Relaxed point defects in Nb2CoAl3 (R-3m)

Each is one defect in a periodic cell, named by the atoms that it adds and removes. Nearby atoms may have rearranged, and its site needn't be the most stable one. Unless it was free, the lattice is the bulk crystal's, which may come from another functional.

One Nb vacancy (Al24Co8Nb15, net moment 1.7 μB), relaxed in r2SCAN:
47
Lattice="-5.0873 -2.9372 -7.9465 5.0873 -2.9372 -7.9465 0 -5.8743 7.9465" pbc="T T T"
Co -2.362 -4.51 -11.952
Co -0.025 -8.649 -11.926
Co 2.391 -4.465 -11.926
Al -0.038 -5.852 -11.422
Al 1.267 -8.086 -9.925
Al 2.549 -5.865 -9.925
Nb -0.029 -5.857 -8.394
Co -2.522 -7.34 -7.934
Co 2.497 -7.316 -7.946
Co 0.008 -2.957 -7.934
Nb -0.004 -8.754 -7.44
Nb -2.586 -4.381 -7.399
Nb 2.493 -4.43 -7.44
Al 1.164 -10.953 -6.024
Al 4.98 -4.343 -6.024
Al -2.481 -8.861 -5.941
Al 2.538 -8.807 -5.941
Al -1.294 -6.594 -5.924
Al 1.253 -6.597 -5.927
Al 3.809 -6.605 -5.941
Al -0.024 -4.393 -5.924
Al 1.346 -2.232 -5.941
Nb 0.001 -8.802 -4.482
Nb -2.598 -4.374 -4.499
Nb 2.536 -4.41 -4.482
Co -0.015 -5.865 -3.951
Nb -2.559 -7.339 -3.434
Nb 2.528 -7.333 -3.431
Nb -0.011 -2.925 -3.434
Al 1.27 -9.513 -1.97
Al -0.013 -7.333 -1.969
Al 3.786 -5.155 -1.97
Al -1.287 -5.131 -1.977
Al 1.257 -5.133 -1.969
Al -1.305 -9.508 -1.948
Al 2.495 -2.927 -1.948
Nb 2.571 -7.359 -0.527
Nb -2.566 -7.327 -0.526
Nb -0.025 -2.925 -0.526
Co 4.93 -8.72 0.008
Nb 0.009 -5.879 0.55
Al -1.29 -8.063 2.004
Al 1.25 -3.662 2.004
Nb 0.004 -5.876 3.43
Al -1.291 -6.611 5.885
Al 1.257 -6.6 5.93
Al -0.007 -4.388 5.885

One Co vacancy (Al24Co7Nb16, net moment 0.8 μB), relaxed in r2SCAN:
47
Lattice="-5.0873 -2.9372 -7.9465 5.0873 -2.9372 -7.9465 0 -5.8743 7.9465" pbc="T T T"
Nb 0 -5.874 -11.44
Al 0 -10.272 -9.846
Al -3.809 -3.675 -9.846
Al 3.809 -3.675 -9.846
Nb 0 -5.874 -8.458
Co 0 -2.937 -7.946
Nb 0 -8.726 -7.414
Nb -2.47 -4.448 -7.414
Nb 2.47 -4.448 -7.414
Al -2.543 -8.813 -5.949
Al 2.543 -8.813 -5.949
Al -3.817 -6.608 -5.949
Al -1.273 -6.609 -5.917
Al 1.273 -6.609 -5.917
Al 3.817 -6.608 -5.949
Al 0 -4.405 -5.917
Al -1.273 -2.202 -5.949
Al 1.273 -2.202 -5.949
Nb 0 -8.846 -4.524
Nb -2.574 -4.388 -4.524
Nb 2.574 -4.388 -4.524
Co 0 -5.874 -3.973
Co -2.544 -1.469 -3.973
Co 2.544 -1.469 -3.973
Nb -2.574 -7.36 -3.423
Nb 2.574 -7.36 -3.423
Nb 0 -2.902 -3.423
Al -1.273 -9.546 -1.997
Al 1.273 -9.546 -1.997
Al 0 -7.344 -2.029
Al -3.817 -5.141 -1.997
Al -1.273 -5.14 -2.029
Al 1.273 -5.14 -2.029
Al 3.817 -5.141 -1.997
Al -2.543 -2.936 -1.997
Al 2.543 -2.936 -1.997
Nb -2.47 -7.3 -0.533
Nb 2.47 -7.3 -0.533
Nb 0 -3.022 -0.533
Co -2.544 -4.406 0
Co 2.544 -4.406 0
Nb 0 -5.874 0.512
Al -3.809 -8.073 1.899
Al 3.809 -8.073 1.899
Al 0 -1.477 1.899
Nb 0 -5.874 3.494
Co 0 -2.937 3.973

One Al vacancy (Al23Co8Nb16), relaxed in r2SCAN:
47
Lattice="-5.0873 -2.9372 -7.9465 5.0873 -2.9372 -7.9465 0 -5.8743 7.9465" pbc="T T T"
Nb -0.04 -5.873 -11.411
Al 1.281 -7.964 -9.939
Al 1.281 -3.785 -9.927
Nb -0.04 -5.876 -8.454
Co 2.544 -7.195 -7.981
Co 0.029 -2.961 -7.954
Co 5.059 -2.961 -7.954
Co -2.544 -7.343 -7.941
Nb 0.001 -8.798 -7.424
Nb -2.544 -4.402 -7.413
Nb 2.544 -4.433 -7.398
Al -3.813 -6.609 -5.951
Al -1.274 -6.609 -5.951
Al 0 -4.406 -5.96
Al 1.263 -6.616 -5.922
Al 3.824 -6.616 -5.922
Nb 0.001 -8.826 -4.495
Nb -2.544 -4.378 -4.521
Nb 2.544 -4.41 -4.506
Co -5.059 -5.851 -3.965
Co -0.028 -5.851 -3.965
Co -2.544 -1.617 -3.939
Nb 0.04 -2.936 -3.465
Nb 2.544 -7.372 -3.432
Nb -2.544 -7.31 -3.437
Al -3.815 -9.536 -1.982
Al -1.272 -9.536 -1.982
Al 0 -7.343 -1.986
Al 1.272 -5.15 -1.991
Al 3.815 -5.15 -1.991
Al -1.281 -5.026 -1.992
Al 2.544 -2.937 -1.987
Al -1.281 -0.848 -1.981
Nb 2.544 -7.375 -0.536
Nb -2.544 -7.314 -0.541
Nb 0.04 -2.938 -0.508
Nb -0.001 -5.86 0.522
Al -3.824 -8.07 1.948
Al -1.263 -8.07 1.948
Al 1.274 -8.077 1.978
Al 3.813 -8.077 1.978
Al -2.544 -5.874 1.987
Al 2.544 -5.874 1.987
Al 0 -1.469 1.987
Nb -0.001 -5.888 3.451
Co 2.544 -7.343 3.969
Al 0 -4.406 5.96
